Relaxed structures from a DFT study of Si(nPr)Cl3 adsorbed on amorphous SiO2 with 4.1 Si-CH3 per nm²

They can include metastable forms and reference structures, such as a clean host or a free molecule. Learned potentials proposed many of the starting structures, and made any amorphous part.

A slab (C9Cl3H31O54Si30), relaxed in r2SCAN+rVV10 with the first 34 atoms held:
127
Lattice="12.0481 0 0 -0.1842 12.0409 0 0 0 32" pbc="T T F"
H 6.495 8.504 5
H 1.397 2.37 5.221
H 5.891 4.253 5.189
H 11.44 11.547 5.236
O 0.269 11.591 5.618
O 0.771 2.226 5.933
O 8.161 3.645 6.092
H 10.633 4.226 6.212
Si 6.606 3.958 6.436
Si 6.571 8.685 6.449
Si 0.771 0.764 6.654
O 7.192 10.182 6.744
H 2.94 4.14 6.884
Si 9.444 3.98 7.027
O 5.941 2.668 7.147
O 7.549 7.546 7.092
O 5.076 8.57 7.086
O 2.237 0.405 7.21
O 6.488 5.182 7.481
O 9.145 0.083 7.704
O 11.695 0.874 7.784
O 9.067 5.368 7.81
O 3.884 10.753 7.875
O 9.703 2.679 7.951
Si 7.654 6.183 7.968
Si 7.948 10.878 8
Si 3.326 0.06 8.346
Si 10.2 1.178 8.301
Si 4.285 9.267 8.312
O 8.806 9.659 8.647
O 2.967 8.441 8.835
O 6.863 11.426 9.101
O 5.329 9.28 9.562
O 2.308 11.819 9.685
Si 2.999 4.308 8.335
O 2.993 5.901 8.489
O 4.468 1.165 8.659
Si 5.357 2.517 8.668
O 4.367 3.744 8.987
O 1.779 3.632 9.166
O 7.326 6.452 9.529
Si 2.847 7.035 9.6
O 6.508 2.62 9.823
O 10.331 1.074 9.898
Si 9.223 9.475 10.203
O 1.416 6.828 10.339
O 10.709 10.024 10.428
O 11.697 3.264 10.554
O 4.138 7.039 10.596
Si 1.262 3.344 10.675
O 9.035 7.965 10.717
Si 7.112 11.453 10.71
O 9.02 3.14 10.805
Si 10.437 2.324 10.925
Si 4.976 8.409 10.921
Si 7.581 2.4 11.022
Si 7.692 7.086 10.968
Si 2.021 0.328 11.126
O 7.939 0.835 11.052
O 8.208 10.351 11.092
O 1.967 1.966 11.215
O 0.333 11.865 11.331
O 6.417 7.968 11.514
O 1.604 4.602 11.675
Si 11.474 10.601 11.726
Si 1.151 6.172 11.806
O 3.972 9.272 11.849
O 5.894 11.235 11.751
O 8.025 5.994 12.091
O 0.386 9.372 12.155
O 2.784 11.684 12.255
O 10.744 1.765 12.395
O 11.704 6.244 12.436
O 7.094 2.704 12.544
H 3.77 3.849 12.51
O 1.951 7.199 12.806
O 10.433 11.173 12.845
Si 3.385 10.328 12.937
H 10.41 4.365 13.114
H 4.253 5.416 13.158
H 8.942 3.48 13.264
H 5.3 4.004 13.346
C 4.264 4.34 13.348
Si 1.177 8.565 13.315
Si 6.008 11.194 13.413
Si 10.351 0.632 13.489
Si 8.572 5.862 13.633
C 9.509 4.272 13.72
H 7.088 9.062 13.71
H 8.316 10.317 13.709
O 8.79 0.93 13.837
O 6.241 0.675 13.949
Si 7.402 1.794 13.902
O 2.281 9.588 13.869
O 4.568 10.689 13.945
Si 11.303 6.701 13.993
O 9.712 7.01 13.968
C 7.312 10.074 14.048
H 2.596 2.123 14.15
O 0.047 8.092 14.364
H 4.286 1.934 14.541
H 6.355 5.425 14.629
H 0.395 0.652 14.736
C 3.572 3.996 14.662
H 9.802 3.977 14.725
H 2.595 4.485 14.711
H 6.777 7.132 14.693
C 3.38 2.482 14.828
H -0.006 4.472 14.846
C 7.173 6.121 14.808
C 11.39 0.805 14.985
H 7.29 10.085 15.14
C 11.903 5.476 15.245
H 11.289 1.794 15.434
C 7.233 2.739 15.466
H 6.251 3.211 15.519
H 4.151 4.403 15.5
H 0.814 5.822 15.633
H 11.129 0.062 15.741
H 7.985 3.498 15.651
H 7.5 6.012 15.844
H 11.223 5.404 16.097
H 7.274 2.01 16.279
Si 2.974 1.913 16.534
Cl 2.444 11.946 16.555
Cl 1.331 2.881 17.283
Cl 4.511 2.304 17.827

A slab (C9Cl3H31O54Si30), relaxed in r2SCAN+rVV10 with the first 34 atoms held:
127
Lattice="12.0481 0 0 -0.1842 12.0409 0 0 0 32" pbc="T T F"
H 6.495 8.504 5
H 1.397 2.37 5.221
H 5.891 4.253 5.189
H 11.44 11.547 5.236
O 0.269 11.591 5.618
O 0.771 2.226 5.933
O 8.161 3.645 6.092
H 10.633 4.226 6.212
Si 6.606 3.958 6.436
Si 6.571 8.685 6.449
Si 0.771 0.764 6.654
O 7.192 10.182 6.744
H 2.94 4.14 6.884
Si 9.444 3.98 7.027
O 5.941 2.668 7.147
O 7.549 7.546 7.092
O 5.076 8.57 7.086
O 2.237 0.405 7.21
O 6.488 5.182 7.481
O 9.145 0.083 7.704
O 11.695 0.874 7.784
O 9.067 5.368 7.81
O 3.884 10.753 7.875
O 9.703 2.679 7.951
Si 7.654 6.183 7.968
Si 7.948 10.878 8
Si 3.326 0.06 8.346
Si 10.2 1.178 8.301
Si 4.285 9.267 8.312
O 8.806 9.659 8.647
O 2.967 8.441 8.835
O 6.863 11.426 9.101
O 5.329 9.28 9.562
O 2.308 11.819 9.685
Si 2.997 4.308 8.335
O 2.99 5.901 8.482
O 4.469 1.165 8.659
Si 5.356 2.518 8.666
O 4.365 3.744 8.985
O 1.778 3.637 9.173
O 7.323 6.46 9.522
Si 2.851 7.032 9.598
O 6.514 2.623 9.813
O 10.339 1.088 9.901
Si 9.225 9.485 10.203
O 1.427 6.815 10.349
O 10.705 10.047 10.441
O 11.71 3.278 10.587
O 4.149 7.031 10.585
Si 1.281 3.343 10.689
O 9.044 7.973 10.711
Si 7.105 11.453 10.712
O 9.019 3.139 10.822
Si 10.444 2.334 10.935
Si 4.984 8.4 10.918
Si 7.572 2.405 11.024
Si 7.704 7.089 10.957
Si 2.03 0.319 11.132
O 7.925 0.839 11.062
O 8.205 10.354 11.093
O 1.973 1.954 11.208
O 0.347 11.849 11.366
O 6.427 7.962 11.514
O 1.663 4.592 11.692
O 5.888 11.22 11.749
Si 1.179 6.157 11.818
Si 11.461 10.603 11.754
O 3.974 9.251 11.852
O 8.06 5.979 12.051
O 0.332 9.347 12.194
O 2.81 11.673 12.242
O 10.747 1.77 12.406
O 7.049 2.721 12.534
O 11.733 6.198 12.46
O 1.965 7.201 12.81
Si 3.388 10.314 12.931
O 10.418 11.192 12.867
H 8.911 3.484 13.246
H 10.413 4.32 13.172
Si 1.171 8.552 13.331
Si 6.002 11.187 13.412
Si 10.328 0.653 13.505
Si 8.577 5.859 13.603
C 9.481 4.255 13.733
H 7.11 9.069 13.707
H 8.319 10.34 13.724
O 8.767 0.973 13.842
O 6.219 0.67 13.934
Si 7.357 1.809 13.892
H 3.818 2.225 13.893
H 2.083 2.528 13.937
O 9.719 7.002 13.948
O 2.264 9.601 13.859
Si 11.304 6.669 14.005
O 4.568 10.662 13.95
C 7.316 10.083 14.052
O 0.07 8.041 14.395
C 2.936 2.2 14.537
H 6.348 5.393 14.479
H 6.703 7.115 14.543
H 9.714 3.948 14.75
H 4.3 4.586 14.715
C 7.126 6.122 14.706
H 0.355 0.653 14.799
H 2.775 1.16 14.826
H 2.601 4.961 14.773
H 0.012 4.449 14.865
C 11.347 0.822 15.023
H 7.283 10.084 15.145
C 11.831 5.43 15.28
C 3.42 4.54 15.367
H 11.248 1.818 15.459
C 7.129 2.754 15.451
H 6.11 3.146 15.482
H 7.811 3.576 15.634
H 11.047 0.089 15.775
C 3.118 3.09 15.759
H 0.672 5.815 15.777
H 7.379 6.038 15.763
H 11.072 5.3 16.054
Cl 3.941 7.602 16.1
H 7.218 2.042 16.275
H 3.928 2.699 16.383
H 2.216 3.062 16.38
Si 3.73 5.691 16.779
Cl 5.408 5.149 17.816
Cl 2.188 5.654 18.123

A slab (C9Cl3H31O54Si30), relaxed in r2SCAN+rVV10 with the first 34 atoms held:
127
Lattice="12.0481 0 0 -0.1842 12.0409 0 0 0 32" pbc="T T F"
H 6.495 8.504 5
H 1.397 2.37 5.221
H 5.891 4.253 5.189
H 11.44 11.547 5.236
O 0.269 11.591 5.618
O 0.771 2.226 5.933
O 8.161 3.645 6.092
H 10.633 4.226 6.212
Si 6.606 3.958 6.436
Si 6.571 8.685 6.449
Si 0.771 0.764 6.654
O 7.192 10.182 6.744
H 2.94 4.14 6.884
Si 9.444 3.98 7.027
O 5.941 2.668 7.147
O 7.549 7.546 7.092
O 5.076 8.57 7.086
O 2.237 0.405 7.21
O 6.488 5.182 7.481
O 9.145 0.083 7.704
O 11.695 0.874 7.784
O 9.067 5.368 7.81
O 3.884 10.753 7.875
O 9.703 2.679 7.951
Si 7.654 6.183 7.968
Si 7.948 10.878 8
Si 3.326 0.06 8.346
Si 10.2 1.178 8.301
Si 4.285 9.267 8.312
O 8.806 9.659 8.647
O 2.967 8.441 8.835
O 6.863 11.426 9.101
O 5.329 9.28 9.562
O 2.308 11.819 9.685
Si 2.995 4.303 8.333
O 2.983 5.896 8.489
O 4.469 1.165 8.659
Si 5.356 2.519 8.668
O 4.364 3.744 8.986
O 1.773 3.615 9.153
O 7.33 6.452 9.529
Si 2.845 7.034 9.597
O 6.506 2.626 9.823
O 10.324 1.075 9.9
Si 9.223 9.481 10.203
O 1.41 6.836 10.33
O 10.707 10.033 10.43
O 11.696 3.261 10.56
O 4.138 7.034 10.59
Si 1.264 3.336 10.666
O 9.039 7.971 10.719
Si 7.106 11.454 10.712
O 9.015 3.137 10.822
Si 10.434 2.322 10.93
Si 4.979 8.401 10.918
Si 7.568 2.407 11.032
Si 7.701 7.084 10.967
Si 2.021 0.323 11.128
O 7.919 0.84 11.064
O 8.207 10.357 11.092
O 1.967 1.961 11.214
O 0.333 11.86 11.339
O 6.42 7.959 11.514
O 1.622 4.604 11.649
Si 11.467 10.601 11.734
O 5.888 11.223 11.749
Si 1.151 6.168 11.791
O 3.975 9.262 11.85
O 8.052 5.989 12.08
O 0.364 9.364 12.168
O 2.783 11.673 12.253
O 10.746 1.76 12.4
O 11.703 6.226 12.423
O 7.065 2.719 12.551
O 1.946 7.192 12.795
Si 3.381 10.316 12.934
O 10.425 11.175 12.852
H 10.412 4.329 13.127
H 8.951 3.436 13.29
H 3.106 3.91 13.318
Si 1.169 8.552 13.315
Si 5.998 11.191 13.411
Si 10.336 0.634 13.494
Si 8.576 5.832 13.628
H 4.812 3.737 13.686
C 9.508 4.243 13.731
H 7.079 9.061 13.728
H 8.307 10.315 13.709
O 8.773 0.939 13.827
O 6.222 0.674 13.939
Si 7.379 1.796 13.901
O 2.276 9.574 13.862
O 4.559 10.683 13.948
Si 11.319 6.664 13.99
O 9.726 6.96 13.998
C 3.87 4.148 14.057
H 3.962 5.235 14.101
C 7.305 10.077 14.054
O 0.05 8.061 14.368
H 6.345 5.361 14.536
H 2.427 1.833 14.65
H 6.728 7.077 14.631
H 9.8 3.972 14.744
H 0.36 0.58 14.78
H 0.021 4.419 14.795
C 7.139 6.073 14.76
H 4.137 1.537 14.894
C 11.362 0.798 15.005
H 7.286 10.099 15.146
C -0.072 5.424 15.203
C 3.266 2.046 15.324
H 11.305 1.802 15.429
C 3.497 3.559 15.411
C 7.218 2.71 15.487
H 0.921 5.76 15.511
H 6.224 3.152 15.565
H 7.952 3.486 15.672
H 11.047 0.089 15.774
H 2.589 4.039 15.786
H 7.422 5.962 15.808
H 11.363 5.37 16.105
H 4.275 3.779 16.151
H 7.298 1.964 16.282
Cl 2.262 11.319 16.726
Si 2.921 1.246 16.947
Cl 1.367 2.184 17.898
Cl 4.562 1.383 18.161

A slab (C9Cl3H31O54Si30), relaxed in r2SCAN+rVV10 with the first 34 atoms held:
127
Lattice="12.0481 0 0 -0.1842 12.0409 0 0 0 32" pbc="T T F"
H 6.495 8.504 5
H 1.397 2.37 5.221
H 5.891 4.253 5.189
H 11.44 11.547 5.236
O 0.269 11.591 5.618
O 0.771 2.226 5.933
O 8.161 3.645 6.092
H 10.633 4.226 6.212
Si 6.606 3.958 6.436
Si 6.571 8.685 6.449
Si 0.771 0.764 6.654
O 7.192 10.182 6.744
H 2.94 4.14 6.884
Si 9.444 3.98 7.027
O 5.941 2.668 7.147
O 7.549 7.546 7.092
O 5.076 8.57 7.086
O 2.237 0.405 7.21
O 6.488 5.182 7.481
O 9.145 0.083 7.704
O 11.695 0.874 7.784
O 9.067 5.368 7.81
O 3.884 10.753 7.875
O 9.703 2.679 7.951
Si 7.654 6.183 7.968
Si 7.948 10.878 8
Si 3.326 0.06 8.346
Si 10.2 1.178 8.301
Si 4.285 9.267 8.312
O 8.806 9.659 8.647
O 2.967 8.441 8.835
O 6.863 11.426 9.101
O 5.329 9.28 9.562
O 2.308 11.819 9.685
Si 2.993 4.307 8.335
O 2.979 5.9 8.491
O 4.469 1.165 8.659
Si 5.355 2.52 8.666
O 4.363 3.746 8.984
O 1.772 3.627 9.162
O 7.329 6.456 9.527
Si 2.844 7.035 9.602
O 6.511 2.627 9.817
O 10.334 1.084 9.901
Si 9.227 9.483 10.201
O 1.419 6.83 10.356
O 10.712 10.036 10.426
O 11.707 3.272 10.584
O 4.144 7.034 10.588
Si 1.278 3.344 10.681
O 9.043 7.973 10.716
Si 7.109 11.454 10.71
O 9.02 3.139 10.822
Si 10.442 2.329 10.935
Si 4.983 8.4 10.918
Si 7.573 2.408 11.025
Si 7.704 7.087 10.963
Si 2.027 0.326 11.129
O 7.922 0.841 11.06
O 8.212 10.359 11.091
O 1.976 1.96 11.205
O 0.34 11.861 11.349
O 6.425 7.962 11.513
O 1.657 4.601 11.671
Si 11.471 10.602 11.733
O 5.891 11.218 11.746
Si 1.174 6.161 11.822
O 3.976 9.256 11.853
O 8.06 5.986 12.068
O 0.366 9.363 12.168
O 2.796 11.674 12.249
O 10.742 1.759 12.405
O 7.063 2.718 12.542
O 11.73 6.201 12.471
O 1.959 7.206 12.814
O 10.422 11.173 12.848
Si 3.384 10.316 12.931
H 10.421 4.325 13.167
H 8.945 3.447 13.283
Si 1.17 8.56 13.322
Si 6.003 11.183 13.405
Si 10.332 0.63 13.493
Si 8.573 5.838 13.62
C 9.499 4.246 13.743
H 7.089 9.055 13.714
H 8.313 10.314 13.705
O 8.768 0.939 13.831
O 6.224 0.666 13.934
Si 7.374 1.797 13.889
O 2.27 9.596 13.87
O 4.565 10.673 13.949
Si 11.312 6.676 14.019
O 9.717 6.974 13.987
C 7.311 10.07 14.046
Cl 2.334 2.98 14.393
H 6.304 5.393 14.448
O 0.047 8.078 14.375
H 6.73 7.093 14.623
C 7.111 6.074 14.724
H 0.352 0.606 14.789
H 9.758 3.969 14.763
C 11.345 0.779 15.014
H 11.896 4.444 15.001
H 7.292 10.084 15.139
C 11.909 5.487 15.305
H 11.258 1.771 15.459
C 7.182 2.723 15.464
H 6.203 3.204 15.495
H 4.599 1.093 15.596
H 0.892 5.747 15.554
H 7.933 3.476 15.674
H 11.038 0.042 15.759
H 7.354 5.913 15.776
H 3.146 0.252 16.063
H 11.321 5.587 16.221
H 7.205 1.984 16.27
Si 2.907 2.623 16.32
C 3.839 1.04 16.384
Cl 4.035 4.219 16.937
H 5.935 11.574 16.89
H 4.513 10.608 17.264
Cl 1.254 2.582 17.527
C 5.125 11.442 17.612
C 4.481 0.676 17.725
H 5.115 1.501 18.064
H 3.705 0.55 18.485
H 5.567 11.167 18.572

A slab (C6H24O54Si29), relaxed in r2SCAN+rVV10 with the first 34 atoms held:
113
Lattice="12.0481 0 0 -0.1842 12.0409 0 0 0 28" pbc="T T F"
H 6.495 8.504 5
H 1.397 2.37 5.221
H 5.891 4.253 5.189
H 11.44 11.547 5.236
O 0.269 11.591 5.618
O 0.771 2.226 5.933
O 8.161 3.645 6.092
H 10.633 4.226 6.212
Si 6.606 3.958 6.436
Si 6.571 8.685 6.449
Si 0.771 0.764 6.654
O 7.192 10.182 6.744
H 2.94 4.14 6.884
Si 9.444 3.98 7.027
O 5.941 2.668 7.147
O 7.549 7.546 7.092
O 5.076 8.57 7.086
O 2.237 0.405 7.21
O 6.488 5.182 7.481
O 9.145 0.083 7.704
O 11.695 0.874 7.784
O 9.067 5.368 7.81
O 3.884 10.753 7.875
O 9.703 2.679 7.951
Si 7.654 6.183 7.968
Si 7.948 10.878 8
Si 3.326 0.06 8.346
Si 10.2 1.178 8.301
Si 4.285 9.267 8.312
O 8.806 9.659 8.647
O 2.967 8.441 8.835
O 6.863 11.426 9.101
O 5.329 9.28 9.562
O 2.308 11.819 9.685
Si 2.997 4.306 8.335
O 2.989 5.9 8.479
O 4.469 1.165 8.658
Si 5.356 2.518 8.666
O 4.366 3.745 8.985
O 1.779 3.631 9.172
O 7.332 6.455 9.527
Si 2.849 7.031 9.594
O 6.513 2.622 9.814
O 10.333 1.086 9.901
Si 9.224 9.486 10.203
O 1.422 6.817 10.338
O 10.703 10.049 10.438
O 11.709 3.271 10.583
O 4.147 7.028 10.582
Si 1.28 3.34 10.688
O 9.045 7.975 10.715
Si 7.104 11.454 10.711
O 9.016 3.141 10.82
Si 10.44 2.333 10.932
Si 4.982 8.397 10.916
Si 7.571 2.406 11.026
Si 7.706 7.088 10.963
Si 2.028 0.32 11.131
O 7.922 0.839 11.066
O 8.204 10.355 11.093
O 1.976 1.955 11.215
O 0.34 11.859 11.358
O 6.425 7.959 11.512
O 1.653 4.596 11.684
Si 11.458 10.612 11.748
O 5.884 11.217 11.743
Si 1.169 6.159 11.806
O 3.97 9.248 11.848
O 8.067 5.991 12.072
O 0.336 9.362 12.192
O 2.797 11.664 12.247
O 10.735 1.772 12.406
O 11.718 6.209 12.439
O 7.052 2.722 12.537
O 1.952 7.204 12.799
Si 3.384 10.307 12.931
O 10.414 11.195 12.863
H 10.4 4.316 13.173
H 8.921 3.448 13.292
Si 1.164 8.553 13.324
Si 5.997 11.185 13.405
Si 10.32 0.654 13.503
Si 8.571 5.842 13.625
H 7.112 9.069 13.698
H 8.319 10.343 13.71
C 9.479 4.242 13.753
O 6.211 0.667 13.928
O 8.76 0.969 13.85
Si 7.347 1.806 13.892
O 2.268 9.585 13.864
O 4.568 10.654 13.945
Si 11.324 6.653 14
O 9.731 6.958 14.002
C 7.318 10.084 14.042
O 0.06 8.046 14.386
H 6.3 5.427 14.459
H 6.739 7.126 14.607
C 7.111 6.106 14.725
H 0.358 0.706 14.778
H 9.738 3.963 14.773
H -0.048 4.396 14.837
C 11.347 0.821 15.017
H 7.291 10.087 15.134
C 11.96 5.413 15.223
H 11.207 1.796 15.487
C 7.121 2.744 15.457
H 6.104 3.137 15.491
H 0.926 5.711 15.5
H 7.811 3.561 15.636
H 11.087 0.052 15.748
H 7.355 5.962 15.779
H 11.362 5.41 16.136
H 7.217 2.025 16.275
